Relaxed structures from a DFT study of the reaction H* + H* → H2(g) (recombinative desorption) at neighbouring atoms of two dimers in one row (Si-H and Si-H) on otherwise clean Si(001)-2×1, with one Sb atom just under the site

They can include metastable forms and reference structures, such as a clean host or a free molecule. Learned potentials proposed many of the starting structures, and made any amorphous part.

A slab (H34SbSi111, net moment 1 μB), relaxed in r2SCAN+rVV10 with the first 64 atoms held:
146
Lattice="15.3748 0 0 0 15.3748 0 0 0 22.5" pbc="T T F"
H 1.922 0.789 6
H 5.766 0.789 6
H 9.609 0.789 6
H 13.453 0.789 6
H 1.922 3.055 6
H 5.766 3.055 6
H 9.609 3.055 6
H 13.453 3.055 6
H 1.922 4.633 6
H 5.766 4.633 6
H 9.609 4.633 6
H 13.453 4.633 6
H 1.922 6.899 6
H 5.766 6.899 6
H 9.609 6.899 6
H 13.453 6.899 6
H 1.922 8.476 6
H 5.766 8.476 6
H 9.609 8.476 6
H 13.453 8.476 6
H 1.922 10.742 6
H 5.766 10.742 6
H 9.609 10.742 6
H 13.453 10.742 6
H 1.922 12.32 6
H 5.766 12.32 6
H 9.609 12.32 6
H 13.453 12.32 6
H 1.922 14.586 6
H 5.766 14.586 6
H 9.609 14.586 6
H 13.453 14.586 6
Si 1.922 1.922 6.968
Si 5.766 1.922 6.968
Si 9.609 1.922 6.968
Si 13.453 1.922 6.968
Si 1.922 5.766 6.968
Si 5.766 5.766 6.968
Si 9.609 5.766 6.968
Si 13.453 5.766 6.968
Si 1.922 9.609 6.968
Si 5.766 9.609 6.968
Si 9.609 9.609 6.968
Si 13.453 9.609 6.968
Si 1.922 13.453 6.968
Si 5.766 13.453 6.968
Si 9.609 13.453 6.968
Si 13.453 13.453 6.968
Si 0 1.922 8.327
Si 3.844 1.922 8.327
Si 7.687 1.922 8.327
Si 11.531 1.922 8.327
Si 0 5.766 8.327
Si 3.844 5.766 8.327
Si 7.687 5.766 8.327
Si 11.531 5.766 8.327
Si 0 9.609 8.327
Si 3.844 9.609 8.327
Si 7.687 9.609 8.327
Si 11.531 9.609 8.327
Si 0 13.453 8.327
Si 3.844 13.453 8.327
Si 7.687 13.453 8.327
Si 11.531 13.453 8.327
Si 3.869 0.001 9.689
Si 7.631 -0.001 9.687
Si 11.549 0.001 9.684
Si 15.322 0.001 9.675
Si 3.886 3.837 9.672
Si 7.672 3.844 9.685
Si 11.582 3.844 9.691
Si 15.339 3.844 9.686
Si 3.853 7.691 9.68
Si 7.644 7.687 9.688
Si 11.561 7.69 9.681
Si 15.312 7.687 9.677
Si 3.913 11.53 9.684
Si 7.675 11.531 9.688
Si 11.587 11.53 9.686
Si 15.36 11.531 9.686
Si 1.897 -0.001 10.941
Si 1.935 3.841 10.935
Si 1.887 7.693 10.941
Si 1.958 11.531 10.939
Si 9.627 3.847 10.968
Si 9.604 7.723 10.952
Si 9.636 11.524 10.955
Si 9.586 15.367 10.951
Si 13.437 0.003 11.123
Si 5.777 3.805 11.113
Si 5.737 7.716 11.123
Si 13.438 7.684 11.14
Si 5.798 11.526 11.147
Si 13.479 11.523 11.137
Si 13.466 3.856 11.158
Si 5.747 15.366 11.152
Si 9.746 5.797 12.241
Si 1.922 1.923 12.265
Si 9.619 1.915 12.286
Si 1.882 5.764 12.255
Si 1.929 9.612 12.273
Si 9.65 9.625 12.3
Si 9.588 13.445 12.27
Si 1.933 13.453 12.267
Si 5.592 5.75 12.441
Si 13.463 1.913 12.539
Si 13.451 9.606 12.543
Si 13.48 13.459 12.521
Si 5.766 1.916 12.569
Si 13.422 5.776 12.575
Si 5.786 9.607 12.572
Si 5.785 13.446 12.564
Si 7.8 1.732 13.828
Si 0.108 1.811 13.802
Si 3.729 2.031 13.808
Si 11.45 2.002 13.811
Si 3.666 5.649 13.803
Si 0.084 5.876 13.802
Si 0.102 9.499 13.797
Si 11.448 9.506 13.807
Si 7.841 9.621 13.793
Si 3.747 9.721 13.808
Si 3.749 13.344 13.803
Si 11.456 13.406 13.758
Si 7.822 13.495 13.805
Si 0.116 13.559 13.797
Sb 7.753 5.815 13.892
Si 11.417 5.835 13.868
Si 0.977 3.846 14.536
Si 2.836 7.703 14.535
Si 0.989 11.524 14.534
Si 2.854 15.368 14.536
Si 10.511 0 14.552
Si 8.862 3.625 14.622
Si 10.806 11.485 14.916
Si 8.411 11.556 14.986
Si 11.057 3.873 15.219
Si 8.69 7.883 15.161
Si 3.2 3.837 15.279
Si 0.617 7.688 15.26
Si 11.078 7.705 15.31
Si 3.213 11.534 15.262
Si 8.292 15.305 15.272
Si 0.631 15.371 15.261
H 7.898 11.536 16.386
H 7.953 7.803 16.456

A slab (H34SbSi111, net moment 1 μB), relaxed in r2SCAN+rVV10 with the first 64 atoms held:
146
Lattice="15.3748 0 0 0 15.3748 0 0 0 22.5" pbc="T T F"
H 1.922 0.789 6
H 5.766 0.789 6
H 9.609 0.789 6
H 13.453 0.789 6
H 1.922 3.055 6
H 5.766 3.055 6
H 9.609 3.055 6
H 13.453 3.055 6
H 1.922 4.633 6
H 5.766 4.633 6
H 9.609 4.633 6
H 13.453 4.633 6
H 1.922 6.899 6
H 5.766 6.899 6
H 9.609 6.899 6
H 13.453 6.899 6
H 1.922 8.476 6
H 5.766 8.476 6
H 9.609 8.476 6
H 13.453 8.476 6
H 1.922 10.742 6
H 5.766 10.742 6
H 9.609 10.742 6
H 13.453 10.742 6
H 1.922 12.32 6
H 5.766 12.32 6
H 9.609 12.32 6
H 13.453 12.32 6
H 1.922 14.586 6
H 5.766 14.586 6
H 9.609 14.586 6
H 13.453 14.586 6
Si 1.922 1.922 6.968
Si 5.766 1.922 6.968
Si 9.609 1.922 6.968
Si 13.453 1.922 6.968
Si 1.922 5.766 6.968
Si 5.766 5.766 6.968
Si 9.609 5.766 6.968
Si 13.453 5.766 6.968
Si 1.922 9.609 6.968
Si 5.766 9.609 6.968
Si 9.609 9.609 6.968
Si 13.453 9.609 6.968
Si 1.922 13.453 6.968
Si 5.766 13.453 6.968
Si 9.609 13.453 6.968
Si 13.453 13.453 6.968
Si 0 1.922 8.327
Si 3.844 1.922 8.327
Si 7.687 1.922 8.327
Si 11.531 1.922 8.327
Si 0 5.766 8.327
Si 3.844 5.766 8.327
Si 7.687 5.766 8.327
Si 11.531 5.766 8.327
Si 0 9.609 8.327
Si 3.844 9.609 8.327
Si 7.687 9.609 8.327
Si 11.531 9.609 8.327
Si 0 13.453 8.327
Si 3.844 13.453 8.327
Si 7.687 13.453 8.327
Si 11.531 13.453 8.327
Si 3.908 0.003 9.68
Si 7.676 0.002 9.688
Si 11.589 -0.001 9.687
Si 15.36 0 9.682
Si 3.851 3.84 9.681
Si 7.63 3.847 9.686
Si 11.55 3.842 9.683
Si 15.308 3.843 9.679
Si 3.889 7.69 9.673
Si 7.67 7.682 9.687
Si 11.584 7.689 9.689
Si 15.346 7.688 9.682
Si 3.87 11.529 9.691
Si 7.643 11.529 9.69
Si 11.558 11.532 9.681
Si 15.317 11.532 9.68
Si 1.955 -0.001 10.938
Si 1.885 3.839 10.94
Si 9.586 3.842 10.95
Si 1.939 7.692 10.935
Si 1.896 11.53 10.942
Si 9.602 11.515 10.95
Si 9.628 7.709 10.961
Si 9.637 15.373 10.96
Si 5.794 0.01 11.136
Si 5.731 3.818 11.132
Si 13.425 3.847 11.141
Si 5.774 7.714 11.119
Si 13.474 7.69 11.145
Si 5.754 11.523 11.147
Si 13.435 11.531 11.136
Si 13.485 15.369 11.136
Si 1.926 1.918 12.269
Si 9.624 1.927 12.284
Si 1.884 5.768 12.253
Si 9.695 5.768 12.251
Si 1.924 9.608 12.271
Si 9.643 9.618 12.298
Si 9.651 13.437 12.267
Si 1.928 13.454 12.267
Si 13.468 1.918 12.534
Si 5.612 5.773 12.472
Si 13.444 9.614 12.544
Si 5.758 13.462 12.534
Si 13.457 13.452 12.545
Si 5.776 1.919 12.574
Si 13.437 5.766 12.553
Si 5.779 9.603 12.57
Si 3.737 1.809 13.813
Si 11.459 1.817 13.801
Si 0.109 2.024 13.801
Si 7.816 2.021 13.828
Si 0.087 5.662 13.8
Si 3.666 5.882 13.807
Si 11.439 5.899 13.849
Si 3.739 9.494 13.805
Si 11.437 9.511 13.807
Si 7.833 9.62 13.789
Si 0.098 9.718 13.794
Si 0.11 13.344 13.796
Si 7.798 13.421 13.752
Si 11.434 13.505 13.797
Si 3.741 13.563 13.804
Sb 7.765 5.739 13.934
Si 8.748 0.017 14.524
Si 2.828 3.831 14.536
Si 10.593 3.837 14.543
Si 0.974 7.693 14.538
Si 2.86 11.528 14.532
Si 0.989 15.369 14.541
Si 10.852 11.515 14.886
Si 8.465 11.541 14.991
Si 8.623 7.857 15.145
Si 10.957 15.358 15.224
Si 0.609 3.843 15.257
Si 3.198 7.694 15.28
Si 11.034 7.725 15.337
Si 0.637 11.53 15.25
Si 3.215 15.371 15.271
Si 8.405 3.689 15.435
H 7.918 11.565 16.377
H 7.92 7.824 16.461

A slab (H34SbSi111, net moment 1 μB), relaxed in r2SCAN+rVV10 with the first 64 atoms held:
146
Lattice="15.3748 0 0 0 15.3748 0 0 0 25" pbc="T T F"
H 1.922 0.789 6
H 5.766 0.789 6
H 9.609 0.789 6
H 13.453 0.789 6
H 1.922 3.055 6
H 5.766 3.055 6
H 9.609 3.055 6
H 13.453 3.055 6
H 1.922 4.633 6
H 5.766 4.633 6
H 9.609 4.633 6
H 13.453 4.633 6
H 1.922 6.899 6
H 5.766 6.899 6
H 9.609 6.899 6
H 13.453 6.899 6
H 1.922 8.476 6
H 5.766 8.476 6
H 9.609 8.476 6
H 13.453 8.476 6
H 1.922 10.742 6
H 5.766 10.742 6
H 9.609 10.742 6
H 13.453 10.742 6
H 1.922 12.32 6
H 5.766 12.32 6
H 9.609 12.32 6
H 13.453 12.32 6
H 1.922 14.586 6
H 5.766 14.586 6
H 9.609 14.586 6
H 13.453 14.586 6
Si 1.922 1.922 6.968
Si 5.766 1.922 6.968
Si 9.609 1.922 6.968
Si 13.453 1.922 6.968
Si 1.922 5.766 6.968
Si 5.766 5.766 6.968
Si 9.609 5.766 6.968
Si 13.453 5.766 6.968
Si 1.922 9.609 6.968
Si 5.766 9.609 6.968
Si 9.609 9.609 6.968
Si 13.453 9.609 6.968
Si 1.922 13.453 6.968
Si 5.766 13.453 6.968
Si 9.609 13.453 6.968
Si 13.453 13.453 6.968
Si 0 1.922 8.327
Si 3.844 1.922 8.327
Si 7.687 1.922 8.327
Si 11.531 1.922 8.327
Si 0 5.766 8.327
Si 3.844 5.766 8.327
Si 7.687 5.766 8.327
Si 11.531 5.766 8.327
Si 0 9.609 8.327
Si 3.844 9.609 8.327
Si 7.687 9.609 8.327
Si 11.531 9.609 8.327
Si 0 13.453 8.327
Si 3.844 13.453 8.327
Si 7.687 13.453 8.327
Si 11.531 13.453 8.327
Si 3.908 0.003 9.679
Si 7.676 0.003 9.687
Si 11.589 -0.001 9.688
Si 15.36 0 9.683
Si 3.85 3.84 9.68
Si 7.631 3.847 9.686
Si 11.55 3.842 9.684
Si 15.307 3.843 9.679
Si 3.889 7.69 9.672
Si 7.67 7.682 9.686
Si 11.583 7.689 9.689
Si 15.345 7.688 9.682
Si 3.869 11.529 9.69
Si 7.644 11.529 9.69
Si 11.559 11.532 9.682
Si 15.317 11.532 9.68
Si 1.956 -0.001 10.937
Si 1.884 3.839 10.94
Si 9.586 3.842 10.95
Si 1.939 7.693 10.934
Si 1.896 11.529 10.941
Si 9.628 7.71 10.962
Si 9.604 11.515 10.951
Si 9.637 15.372 10.961
Si 5.794 0.01 11.135
Si 5.731 3.819 11.13
Si 13.425 3.846 11.143
Si 5.775 7.714 11.118
Si 13.474 7.69 11.145
Si 5.754 11.522 11.145
Si 13.436 11.531 11.138
Si 13.484 15.368 11.137
Si 1.928 1.918 12.268
Si 9.624 1.927 12.284
Si 1.883 5.769 12.253
Si 9.694 5.769 12.251
Si 1.924 9.608 12.271
Si 9.644 9.618 12.299
Si 9.651 13.437 12.267
Si 1.929 13.453 12.266
Si 13.467 1.916 12.537
Si 5.611 5.773 12.471
Si 13.444 9.614 12.546
Si 5.759 13.461 12.531
Si 13.456 13.452 12.549
Si 5.776 1.92 12.57
Si 13.437 5.766 12.553
Si 5.78 9.603 12.569
Si 3.741 1.81 13.812
Si 11.457 1.816 13.804
Si 0.111 2.021 13.8
Si 7.814 2.023 13.825
Si 0.087 5.663 13.801
Si 3.666 5.883 13.806
Si 11.437 5.898 13.849
Si 3.74 9.494 13.804
Si 11.437 9.515 13.809
Si 7.834 9.622 13.79
Si 0.099 9.719 13.795
Si 0.111 13.344 13.797
Si 7.796 13.417 13.751
Si 11.431 13.5 13.799
Si 3.743 13.562 13.801
Sb 7.763 5.74 13.933
Si 8.737 0.015 14.523
Si 2.83 3.832 14.534
Si 10.59 3.837 14.542
Si 0.978 7.693 14.537
Si 2.861 11.528 14.531
Si 1.002 15.368 14.535
Si 10.855 11.514 14.9
Si 8.469 11.541 14.993
Si 8.62 7.858 15.146
Si 10.943 15.355 15.221
Si 0.611 3.842 15.254
Si 3.201 7.694 15.281
Si 11.03 7.725 15.333
Si 0.639 11.53 15.253
Si 3.225 15.37 15.27
Si 8.401 3.689 15.434
H 7.919 11.567 16.378
H 7.917 7.824 16.462

A slab (H36SbSi111, net moment 1 μB), relaxed in r2SCAN+rVV10 with the first 64 atoms held:
148
Lattice="15.3748 0 0 0 15.3748 0 0 0 25" pbc="T T F"
H 1.922 0.789 6
H 5.766 0.789 6
H 9.609 0.789 6
H 13.453 0.789 6
H 1.922 3.055 6
H 5.766 3.055 6
H 9.609 3.055 6
H 13.453 3.055 6
H 1.922 4.633 6
H 5.766 4.633 6
H 9.609 4.633 6
H 13.453 4.633 6
H 1.922 6.899 6
H 5.766 6.899 6
H 9.609 6.899 6
H 13.453 6.899 6
H 1.922 8.476 6
H 5.766 8.476 6
H 9.609 8.476 6
H 13.453 8.476 6
H 1.922 10.742 6
H 5.766 10.742 6
H 9.609 10.742 6
H 13.453 10.742 6
H 1.922 12.32 6
H 5.766 12.32 6
H 9.609 12.32 6
H 13.453 12.32 6
H 1.922 14.586 6
H 5.766 14.586 6
H 9.609 14.586 6
H 13.453 14.586 6
Si 1.922 1.922 6.968
Si 5.766 1.922 6.968
Si 9.609 1.922 6.968
Si 13.453 1.922 6.968
Si 1.922 5.766 6.968
Si 5.766 5.766 6.968
Si 9.609 5.766 6.968
Si 13.453 5.766 6.968
Si 1.922 9.609 6.968
Si 5.766 9.609 6.968
Si 9.609 9.609 6.968
Si 13.453 9.609 6.968
Si 1.922 13.453 6.968
Si 5.766 13.453 6.968
Si 9.609 13.453 6.968
Si 13.453 13.453 6.968
Si 0 1.922 8.327
Si 3.844 1.922 8.327
Si 7.687 1.922 8.327
Si 11.531 1.922 8.327
Si 0 5.766 8.327
Si 3.844 5.766 8.327
Si 7.687 5.766 8.327
Si 11.531 5.766 8.327
Si 0 9.609 8.327
Si 3.844 9.609 8.327
Si 7.687 9.609 8.327
Si 11.531 9.609 8.327
Si 0 13.453 8.327
Si 3.844 13.453 8.327
Si 7.687 13.453 8.327
Si 11.531 13.453 8.327
Si 3.909 0.003 9.682
Si 7.679 0.001 9.692
Si 11.58 0 9.695
Si 15.354 0 9.688
Si 3.856 3.839 9.682
Si 7.641 3.848 9.692
Si 11.556 3.841 9.683
Si 15.312 3.842 9.679
Si 3.884 7.691 9.67
Si 7.661 7.686 9.68
Si 11.575 7.689 9.69
Si 15.341 7.688 9.682
Si 3.867 11.53 9.687
Si 7.639 11.528 9.684
Si 11.56 11.53 9.677
Si 15.321 11.532 9.676
Si 1.954 0.001 10.939
Si 1.889 3.836 10.94
Si 1.934 7.689 10.934
Si 1.897 11.532 10.941
Si 9.601 11.521 10.938
Si 9.63 0.006 10.979
Si 9.601 3.828 10.958
Si 9.613 7.704 10.957
Si 5.797 0.015 11.139
Si 13.477 -0.001 11.146
Si 5.737 3.815 11.133
Si 13.433 3.835 11.14
Si 5.77 7.714 11.112
Si 13.465 7.684 11.145
Si 5.75 11.533 11.14
Si 13.441 11.54 11.128
Si 9.701 5.767 12.236
Si 1.931 1.918 12.274
Si 9.642 1.927 12.318
Si 1.888 5.766 12.253
Si 1.923 9.607 12.264
Si 9.623 9.618 12.277
Si 9.643 13.433 12.262
Si 1.927 13.454 12.268
Si 5.617 5.776 12.463
Si 13.45 5.756 12.548
Si 13.467 9.62 12.529
Si 5.761 13.463 12.535
Si 5.797 1.918 12.584
Si 13.453 1.919 12.556
Si 5.76 9.611 12.551
Si 13.45 13.451 12.551
Si 3.75 1.811 13.809
Si 11.442 1.867 13.824
Si 0.109 2.026 13.8
Si 0.095 5.654 13.804
Si 11.432 5.742 13.808
Si 3.674 5.878 13.799
Si 3.733 9.497 13.801
Si 11.441 9.626 13.767
Si 0.109 9.719 13.797
Si 7.81 9.65 13.771
Si 0.107 13.349 13.796
Si 7.8 13.423 13.756
Si 11.417 13.498 13.794
Si 3.743 13.566 13.803
Si 7.831 2.038 13.856
Sb 7.767 5.653 13.92
Si 0.994 0 14.538
Si 8.75 0.022 14.524
Si 2.841 3.828 14.539
Si 0.986 7.687 14.535
Si 2.86 11.535 14.532
Si 10.734 3.801 14.932
Si 10.871 7.706 15
Si 8.449 11.547 15.007
Si 10.854 11.55 14.991
Si 8.475 7.832 15.091
Si 10.955 15.359 15.189
Si 3.219 -0.001 15.268
Si 0.62 3.839 15.263
Si 3.211 7.691 15.275
Si 0.637 11.535 15.252
Si 8.384 3.672 15.535
H 11.417 7.712 16.388
H 7.887 11.545 16.388
H 11.375 11.525 16.389
H 7.941 7.817 16.482

A slab (H34SbSi111, net moment 1 μB), relaxed in r2SCAN+rVV10 with the first 64 atoms held:
146
Lattice="15.3748 0 0 0 15.3748 0 0 0 25" pbc="T T F"
H 1.922 0.789 6
H 5.766 0.789 6
H 9.609 0.789 6
H 13.453 0.789 6
H 1.922 3.055 6
H 5.766 3.055 6
H 9.609 3.055 6
H 13.453 3.055 6
H 1.922 4.633 6
H 5.766 4.633 6
H 9.609 4.633 6
H 13.453 4.633 6
H 1.922 6.899 6
H 5.766 6.899 6
H 9.609 6.899 6
H 13.453 6.899 6
H 1.922 8.476 6
H 5.766 8.476 6
H 9.609 8.476 6
H 13.453 8.476 6
H 1.922 10.742 6
H 5.766 10.742 6
H 9.609 10.742 6
H 13.453 10.742 6
H 1.922 12.32 6
H 5.766 12.32 6
H 9.609 12.32 6
H 13.453 12.32 6
H 1.922 14.586 6
H 5.766 14.586 6
H 9.609 14.586 6
H 13.453 14.586 6
Si 1.922 1.922 6.968
Si 5.766 1.922 6.968
Si 9.609 1.922 6.968
Si 13.453 1.922 6.968
Si 1.922 5.766 6.968
Si 5.766 5.766 6.968
Si 9.609 5.766 6.968
Si 13.453 5.766 6.968
Si 1.922 9.609 6.968
Si 5.766 9.609 6.968
Si 9.609 9.609 6.968
Si 13.453 9.609 6.968
Si 1.922 13.453 6.968
Si 5.766 13.453 6.968
Si 9.609 13.453 6.968
Si 13.453 13.453 6.968
Si 0 1.922 8.327
Si 3.844 1.922 8.327
Si 7.687 1.922 8.327
Si 11.531 1.922 8.327
Si 0 5.766 8.327
Si 3.844 5.766 8.327
Si 7.687 5.766 8.327
Si 11.531 5.766 8.327
Si 0 9.609 8.327
Si 3.844 9.609 8.327
Si 7.687 9.609 8.327
Si 11.531 9.609 8.327
Si 0 13.453 8.327
Si 3.844 13.453 8.327
Si 7.687 13.453 8.327
Si 11.531 13.453 8.327
Si 3.908 0.003 9.681
Si 7.676 0.001 9.69
Si 11.579 0 9.694
Si 15.355 0 9.686
Si 3.856 3.839 9.682
Si 7.64 3.849 9.691
Si 11.555 3.841 9.682
Si 15.313 3.842 9.677
Si 3.885 7.691 9.67
Si 7.665 7.686 9.684
Si 11.574 7.689 9.692
Si 15.342 7.687 9.682
Si 3.868 11.53 9.686
Si 7.642 11.527 9.687
Si 11.559 11.53 9.678
Si 15.322 11.533 9.675
Si 1.954 0.001 10.939
Si 1.889 3.836 10.94
Si 1.935 7.69 10.935
Si 1.898 11.532 10.94
Si 9.603 11.52 10.946
Si 9.627 0.006 10.975
Si 9.6 3.83 10.956
Si 9.616 7.701 10.968
Si 5.794 0.016 11.136
Si 13.478 0.001 11.142
Si 5.735 3.815 11.132
Si 13.434 3.834 11.137
Si 5.77 7.713 11.113
Si 13.467 7.682 11.144
Si 5.749 11.532 11.14
Si 13.442 11.542 11.125
Si 9.7 5.763 12.248
Si 1.93 1.919 12.274
Si 9.638 1.927 12.308
Si 1.89 5.766 12.253
Si 1.924 9.608 12.264
Si 9.618 9.617 12.292
Si 9.64 13.435 12.267
Si 1.926 13.455 12.266
Si 5.617 5.775 12.465
Si 13.457 5.753 12.544
Si 13.478 9.621 12.521
Si 5.757 13.466 12.532
Si 13.456 13.453 12.546
Si 5.796 1.918 12.581
Si 13.454 1.92 12.553
Si 5.757 9.61 12.552
Si 3.75 1.811 13.81
Si 11.437 1.868 13.808
Si 0.107 2.027 13.801
Si 7.83 2.041 13.85
Si 0.097 5.652 13.804
Si 11.448 5.728 13.813
Si 3.673 5.878 13.802
Si 3.731 9.498 13.803
Si 7.8 9.648 13.778
Si 11.465 9.627 13.767
Si 0.111 9.723 13.798
Si 0.109 13.349 13.796
Si 7.792 13.426 13.755
Si 11.429 13.513 13.791
Si 3.741 13.567 13.802
Sb 7.764 5.647 13.925
Si 0.993 0.001 14.538
Si 8.747 0.024 14.519
Si 2.84 3.828 14.54
Si 0.978 7.688 14.532
Si 2.858 11.536 14.531
Si 10.736 3.793 14.931
Si 10.867 7.701 14.944
Si 10.837 11.556 14.929
Si 8.444 11.549 15.002
Si 8.488 7.827 15.086
Si 10.953 15.369 15.182
Si 3.219 0 15.268
Si 0.619 3.838 15.265
Si 3.2 7.692 15.274
Si 0.636 11.537 15.255
Si 8.383 3.665 15.536
H 7.895 11.555 16.388
H 7.959 7.806 16.479
